Relaxed structures from a DFT study of interstitial O in SnO2 (P42/mnm)

They can include metastable forms and reference structures, such as a clean host or a free molecule. Learned potentials proposed many of the starting structures, and made any amorphous part.

A periodic cell (O81Sn40, charge +1, net moment 1 μB), relaxed in r2SCAN:
121
Lattice="9.5192 -4.7596 -6.4013 -4.7596 -9.5192 6.4013 -9.5192 4.7596 -6.4013" pbc="T T T"
O 0.901 -0.929 -11.237
O 1.486 -3.26 -9.605
O -1.453 -1.499 -9.606
Sn -0.004 0.002 -9.611
O -3.334 1.468 -9.594
O -3.804 -5.724 -7.981
O -0.932 -3.865 -8.005
O 3.837 -3.823 -8.004
Sn -2.376 -2.38 -7.998
Sn 2.408 -2.346 -8.005
O -3.832 -0.925 -8.006
O 0.929 -0.912 -8.012
O -5.68 0.931 -7.994
O -1.459 -6.213 -6.399
O 3.286 -6.204 -6.403
Sn -4.747 -4.76 -6.389
Sn 4.751 -4.767 -6.403
Sn 0.037 -4.724 -6.399
O -3.298 -3.305 -6.402
O 1.473 -3.274 -6.405
O 6.208 -3.313 -6.41
O -6.189 -1.473 -6.406
O -1.447 -1.474 -6.397
Sn -4.755 -0.007 -6.402
Sn -0.014 -0.015 -6.398
O -3.302 1.445 -6.397
O -8.045 1.466 -6.394
O -3.654 -7.946 -5.858
O -5.826 -8.733 -4.792
O 3.825 -8.613 -4.783
O -0.935 -8.548 -4.819
Sn -7.157 -7.165 -4.8
Sn 7.065 -7.205 -4.77
Sn 2.389 -7.137 -4.798
O 0.902 -5.695 -4.798
O 5.653 -5.708 -4.793
O -3.78 -5.628 -4.77
O -5.696 -3.854 -4.804
O -0.932 -3.859 -4.792
O 3.846 -3.821 -4.805
Sn -7.127 -2.37 -4.807
Sn -2.384 -2.38 -4.797
Sn 2.413 -2.347 -4.806
O -8.555 -0.888 -4.813
O -3.84 -0.926 -4.8
O 0.929 -0.921 -4.794
O -5.668 0.943 -4.807
Sn -7.113 2.4 -4.818
Sn -2.221 -6.96 -4.665
O -10.912 -1.379 -3.338
O -1.457 -10.939 -3.219
Sn 4.746 -9.556 -3.189
Sn 0.005 -9.502 -3.207
O 6.198 -8.107 -3.165
O -3.288 -8.025 -3.209
O 1.452 -8.05 -3.199
O -6.207 -6.257 -3.212
O 3.302 -6.214 -3.198
Sn -9.487 -4.76 -3.218
Sn -4.794 -4.77 -3.191
Sn 4.752 -4.758 -3.198
Sn 0.06 -4.707 -3.179
O -8.041 -3.301 -3.218
O -3.334 -3.324 -3.219
O 1.508 -3.298 -3.221
O -1.487 -1.459 -3.195
O -6.218 -1.445 -3.201
Sn -4.76 0.002 -3.2
Sn 0.01 -0.005 -3.188
Sn -9.459 0.066 -3.227
O -3.302 1.451 -3.189
O -1.389 -6.156 -3.072
Sn -11.703 -2.21 -1.741
Sn 2.377 -11.902 -1.589
O 0.936 -10.433 -1.605
O -5.689 -8.609 -1.604
O -0.927 -8.591 -1.606
O 3.83 -8.632 -1.592
Sn -7.148 -7.155 -1.6
Sn -2.403 -7.152 -1.568
Sn 2.391 -7.14 -1.599
O -8.586 -5.682 -1.604
O -3.857 -5.697 -1.596
O 0.967 -5.65 -1.587
O -10.341 -3.75 -1.64
O -5.706 -3.848 -1.595
O -0.909 -3.815 -1.595
Sn -7.141 -2.375 -1.607
Sn -2.446 -2.443 -1.624
Sn 2.385 -2.379 -1.599
O 0.789 -1.075 -1.604
O -8.618 -0.928 -1.61
O -3.859 -0.943 -1.601
O -12.641 -3.677 -0.574
O -1.441 -10.951 -0.006
O 3.348 -11.019 0.017
Sn 0.016 -9.502 -0.01
O -3.32 -8.085 -0.001
O 1.459 -8.047 -0.004
O -6.232 -6.236 0.006
O -1.459 -6.217 -0.002
O -10.996 -6.146 -0.021
Sn -4.792 -4.788 0.009
Sn 0.004 -4.755 -0.001
Sn -9.495 -4.735 -0.014
O -3.346 -3.357 0.004
O -8.051 -3.293 0.004
O -1.6 -1.556 0.004
Sn -0.199 -0.203 0.002
O 0.934 -10.447 1.584
O -5.677 -8.601 1.615
O -0.91 -8.592 1.59
Sn -7.152 -7.154 1.607
Sn -2.391 -7.163 1.565
O -8.603 -5.674 1.596
O -3.851 -5.711 1.609
O -0.908 -3.807 1.587
O -1.464 -10.934 3.217
O -3.249 -8.054 3.209
O -6.211 -6.248 3.212
O -5.68 -8.622 4.838

A periodic cell (O81Sn40), relaxed in r2SCAN:
121
Lattice="9.5192 -4.7596 -6.4013 -4.7596 -9.5192 6.4013 -9.5192 4.7596 -6.4013" pbc="T T T"
O 0.928 -0.907 -11.217
O 1.465 -3.282 -9.609
O -1.441 -1.496 -9.592
Sn -0.006 0.003 -9.604
O -3.337 1.474 -9.587
O -3.816 -5.715 -7.997
O -0.934 -3.858 -8.001
O 3.831 -3.831 -8.004
Sn -2.382 -2.384 -7.997
Sn 2.384 -2.37 -8.004
O -3.835 -0.923 -8.004
O 0.918 -0.925 -8.004
O -5.69 0.921 -8.001
O -1.477 -6.237 -6.401
O 3.292 -6.209 -6.403
Sn -4.74 -4.784 -6.383
Sn -0.001 -4.758 -6.399
Sn 4.754 -4.762 -6.403
O -3.305 -3.307 -6.405
O 1.457 -3.304 -6.405
O 6.206 -3.305 -6.412
O -6.205 -1.458 -6.407
O -1.459 -1.47 -6.395
Sn -4.76 0.003 -6.402
Sn -0.015 -0.011 -6.399
O -8.05 1.455 -6.393
O -3.303 1.452 -6.396
O -3.792 -7.724 -5.952
O -5.834 -8.736 -4.771
O -0.943 -8.573 -4.804
O 3.833 -8.603 -4.788
Sn -7.149 -7.168 -4.796
Sn 7.114 -7.157 -4.787
Sn 2.384 -7.142 -4.8
O 0.905 -5.7 -4.802
O 5.668 -5.692 -4.795
O -0.936 -3.855 -4.793
O -5.689 -3.835 -4.806
O 3.841 -3.829 -4.805
Sn -7.127 -2.373 -4.808
Sn -2.394 -2.388 -4.796
Sn 2.392 -2.37 -4.809
O -8.578 -0.911 -4.806
O -3.846 -0.926 -4.804
O 0.919 -0.935 -4.806
O -5.677 0.935 -4.801
Sn -7.124 2.396 -4.813
Sn -2.325 -7.05 -4.708
O -3.77 -5.566 -4.735
O -10.949 -1.419 -3.273
O -1.458 -10.961 -3.207
Sn -0.001 -9.51 -3.208
Sn 4.761 -9.537 -3.191
O 1.457 -8.061 -3.2
O 6.208 -8.08 -3.188
O -3.31 -8.043 -3.166
O -6.204 -6.239 -3.207
O 3.303 -6.219 -3.201
Sn -9.482 -4.775 -3.223
Sn 4.753 -4.758 -3.198
Sn -4.787 -4.738 -3.18
Sn 0.029 -4.742 -3.191
O -8.026 -3.315 -3.221
O -3.33 -3.283 -3.187
O 1.492 -3.326 -3.223
O -6.217 -1.447 -3.197
O -1.483 -1.447 -3.21
Sn -9.495 0.032 -3.215
Sn -4.758 0.002 -3.199
Sn 0.008 -0.008 -3.199
O -3.301 1.457 -3.194
O -1.419 -6.196 -3.129
O -10.309 -3.764 -1.667
Sn -11.802 -2.326 -1.695
Sn 2.385 -11.899 -1.593
O 0.931 -10.44 -1.609
O -5.698 -8.609 -1.597
O -0.925 -8.594 -1.603
O 3.843 -8.62 -1.587
Sn -7.141 -7.143 -1.596
Sn -2.395 -7.144 -1.575
Sn 2.392 -7.148 -1.599
O -8.582 -5.687 -1.599
O -3.844 -5.677 -1.589
O 0.947 -5.672 -1.594
O -5.702 -3.836 -1.582
O -0.915 -3.83 -1.6
Sn -7.151 -2.378 -1.604
Sn -2.393 -2.393 -1.606
Sn 2.372 -2.386 -1.608
O 0.792 -1.079 -1.63
O -8.613 -0.929 -1.607
O -3.841 -0.922 -1.596
O -12.469 -3.798 -0.453
O -1.452 -10.969 -0.007
O 3.305 -10.983 0.02
Sn 0.011 -9.516 -0.012
O -3.315 -8.078 0
O 1.46 -8.057 -0.005
O -10.965 -6.21 -0.024
O -6.217 -6.224 0.007
O -1.454 -6.215 -0.001
Sn -4.766 -4.767 0.013
Sn 0.007 -4.757 -0.002
Sn -9.529 -4.736 -0.018
O -8.06 -3.299 0.007
O -3.318 -3.315 0.005
O -1.505 -1.494 0.005
Sn -0.071 -0.077 -0.001
O 0.929 -10.46 1.582
O -5.686 -8.599 1.606
O -0.905 -8.597 1.586
Sn -2.38 -7.156 1.574
Sn -7.148 -7.14 1.603
O -8.607 -5.673 1.59
O -3.836 -5.693 1.605
O -0.917 -3.824 1.591
O -1.466 -10.954 3.204
O -3.275 -8.074 3.166
O -6.214 -6.226 3.205
O -5.666 -8.598 4.814
